ZnWN2 (P63mc)

The starting structure is a guess, made by putting other elements into another crystal's structure, and relaxing or resizing it with learned potentials.

Structure relaxed by r2SCAN in the program VASP. Relaxed separately: the machine-learned potential MACE-MPA-0.

Computing times, on virtual CPUs of a shared Intel Xeon server
Method | k-points | One run
r2SCAN (VASP) | 14×14×3 | not given
r2SCAN (GPAW) | 14×14×3 | 2.6 min on 8 CPUs
MS1 (VASP) | 14×14×3 | not given
rSCAN (VASP) | 14×14×3 | not given
HSE06 (VASP) | 14×14×4 | not given
MACE-MPA-0 | n/a | under 1 s on 1 CPU
One run is the wall time to compute the 8-atom cell from scratch, at fixed geometry with those k-points, plus any analysis of its bands, orbitals and charges, which differs between methods. HSE06 (VASP) takes its exact exchange from every second k-point along each axis.

The density of states is a broadened average over interpolated bands, and can be 20% or more from the value at the Fermi level itself.

The crystal is hexagonal (P63mc). Its primitive cell in JSON:
{"lattice_angstrom": [[2.923, 0.0, 0.0], [-1.4615, 2.5314, 0.0], [0.0, 0.0, 11.4844]], "species": ["N", "N", "N", "N", "Zn", "Zn", "W", "W"], "fractional": [[0.3333, 0.6667, 0.6135], [0.6667, 0.3333, 0.1135], [0.3333, 0.6667, 0.8366], [0.6667, 0.3333, 0.3366], [0.3333, 0.6667, 0.0004], [0.6667, 0.3333, 0.5004], [0.3333, 0.6667, 0.2305], [0.6667, 0.3333, 0.7305]]}

Property | r2SCAN | MACE-MPA-0
Formation energy (eV/atom) | −0.451 | −0.247
Bulk modulus (GPa) | n/a | 239
Density of states within 0.4 eV of E_F (states/eV per atom) | 0.04 | n/a

At 0 K, MACE-MPA-0 finds no imaginary vibration in a supercell of 32 atoms.